Relaxed structures: Fm-3m K2PtCl6(110) on F-43m CdTe(110)

1 cell of K2PtCl6(110) on 2 of CdTe(110), with [1-10] along [001]; the film is strained by −4.5% and −4.5% in the plane and +4.8% along its normal. The learned potential PET-MAD placed the film on the substrate, for up to three pairs of terminations. DFT then relaxed up to 6 Å on each side of the interface, with the rest of the substrate held and the rest of the film rigid, and the same atoms of each slab alone.

The interface (20 Cd, 36 Cl, 12 K, 6 Pt and 20 Te atoms), relaxed in r2SCAN+rVV10:
94
Lattice="0 6.5269 0 -9.2304 0 0 0 0 57.6" pbc="T T F"
Te -4.618 5.041 6.527
Te -0.002 5.041 6.527
Cd -6.927 3.733 7.334
Cd -2.311 3.733 7.334
Cd -4.616 6.459 8.947
Cd -0.001 6.459 8.947
Te -6.926 1.579 9.076
Te -2.31 1.579 9.076
Cd -6.923 3.264 11.338
Cd -2.308 3.264 11.338
Te -4.615 4.895 11.338
Te 0 4.895 11.338
Cd -4.615 0 13.646
Cd 0 0 13.646
Te -6.923 1.632 13.646
Te -2.308 1.632 13.646
Cd -6.923 3.264 15.953
Cd -2.308 3.264 15.953
Te -4.615 4.895 15.953
Te 0 4.895 15.953
Cd -4.615 0 18.261
Cd 0 0 18.261
Te -6.923 1.632 18.261
Te -2.308 1.632 18.261
Cd -6.923 3.264 20.568
Cd -2.308 3.264 20.568
Te -4.615 4.895 20.568
Te 0 4.895 20.568
Cd -4.615 0 22.876
Cd 0 0 22.876
Te -6.923 1.632 22.876
Te -2.308 1.632 22.876
Te -0.006 4.791 25.087
Te -4.617 4.913 25.204
Cd -6.871 3.209 25.251
Cd -2.368 3.203 25.257
Cd -0.009 0.42 26.79
Cd -4.623 0.297 27.294
Te -6.994 1.762 27.631
Te -2.253 1.76 27.643
Cl -4.592 4.92 29.434
Cl -4.641 1.593 30.231
Cl -7.009 6.106 31.321
Pt -4.678 6.151 31.428
Cl -2.348 6.149 31.513
K -7.092 2.807 31.575
K -2.247 2.852 31.624
Cl -4.707 4.264 32.803
Cl -4.76 0.898 33.376
Cl -0.005 1.212 33.403
Cl -0.024 4.451 33.388
Cl -2.374 2.822 35.008
Pt -0.051 2.837 35.065
Cl -6.964 2.853 35.099
K -2.417 6.071 35.077
K -6.965 6.067 35.16
Cl -0.062 1.236 36.747
Cl -0.088 4.447 36.738
Cl -4.69 1.175 36.963
Cl -4.668 4.491 36.97
K -7.02 2.842 38.644
K -2.35 2.832 38.649
Cl -7.001 6.102 38.638
Pt -4.684 6.1 38.644
Cl -2.367 6.091 38.651
Cl -4.704 1.184 40.318
Cl -4.678 4.5 40.326
Cl -0.053 1.228 40.55
Cl -0.075 4.439 40.542
Cl -6.983 2.828 42.231
Cl -2.386 2.838 42.218
Pt -0.069 2.836 42.223
K -6.965 6.096 42.228
K -2.405 6.106 42.224
Cl -0.062 1.236 43.906
Cl -0.088 4.447 43.897
Cl -4.69 1.175 44.122
Cl -4.668 4.491 44.129
K -7.04 2.836 45.781
K -2.332 2.838 45.792
Cl -7.007 6.086 45.782
Pt -4.688 6.101 45.806
Cl -2.367 6.11 45.813
Cl -4.71 1.183 47.487
Cl -4.692 4.499 47.495
Cl -0.042 1.248 47.703
Cl -0.051 4.417 47.702
K -7.097 6.099 49.238
K -2.27 6.102 49.2
Cl -2.401 2.831 49.402
Pt -0.068 2.834 49.425
Cl -6.962 2.835 49.467
Cl -0.088 1.198 51.06
Cl -0.094 4.471 51.06

The strained slab of Fm-3m K2PtCl6(110) alone (36 Cl, 12 K and 6 Pt atoms), relaxed in r2SCAN+rVV10:
54
Lattice="0 6.5269 0 -9.2304 0 0 0 0 34.56" pbc="T T F"
Cl -4.653 1.242 6.72
Cl -4.628 4.5 6.662
Cl -7.017 6.085 8.241
Pt -4.688 6.102 8.317
Cl -2.36 6.112 8.393
K -6.889 2.822 8.487
K -2.489 2.835 8.545
Cl -4.721 4.484 10.005
Cl -4.742 1.138 10.064
Cl -0.007 1.23 10.253
Cl -0.032 4.442 10.25
Cl -2.371 2.823 11.889
Pt -0.051 2.838 11.926
K -2.434 6.099 11.91
Cl -6.968 2.854 11.974
K -6.934 6.099 11.96
Cl -0.058 1.237 13.605
Cl -0.084 4.448 13.596
Cl -4.686 1.177 13.821
Cl -4.664 4.492 13.828
K -7.016 2.843 15.502
K -2.346 2.833 15.507
Cl -6.997 6.103 15.496
Pt -4.68 6.101 15.502
Cl -2.363 6.092 15.509
Cl -4.699 1.185 17.176
Cl -4.674 4.501 17.184
Cl -0.049 1.229 17.408
Cl -0.071 4.44 17.4
Cl -6.979 2.829 19.089
Cl -2.382 2.839 19.076
Pt -0.065 2.837 19.082
K -6.961 6.097 19.087
K -2.401 6.107 19.082
Cl -0.058 1.237 20.764
Cl -0.084 4.448 20.755
Cl -4.686 1.177 20.98
Cl -4.664 4.492 20.987
K -7.036 2.837 22.639
K -2.328 2.84 22.65
Cl -7.003 6.087 22.64
Pt -4.684 6.102 22.664
Cl -2.363 6.111 22.672
Cl -4.706 1.184 24.345
Cl -4.688 4.5 24.353
Cl -0.038 1.249 24.562
Cl -0.047 4.418 24.56
K -7.093 6.1 26.096
K -2.266 6.104 26.058
Cl -6.958 2.836 26.325
Cl -2.397 2.832 26.26
Pt -0.064 2.835 26.284
Cl -0.084 1.199 27.919
Cl -0.09 4.472 27.918
